Relaxed crystal structures

Sc3ZrCu2 (P4/mmm), relaxed in r2SCAN:
{"group": "P4/mmm", "cell": {"a": 3.226, "c": 11.093}, "sites": [["Sc", "1a", 0, 0, 0], ["Sc", "2g", 0, 0, 0.2938], ["Zr", "1d", 0.5, 0.5, 0.5], ["Cu", "2h", 0.5, 0.5, 0.1465]]}
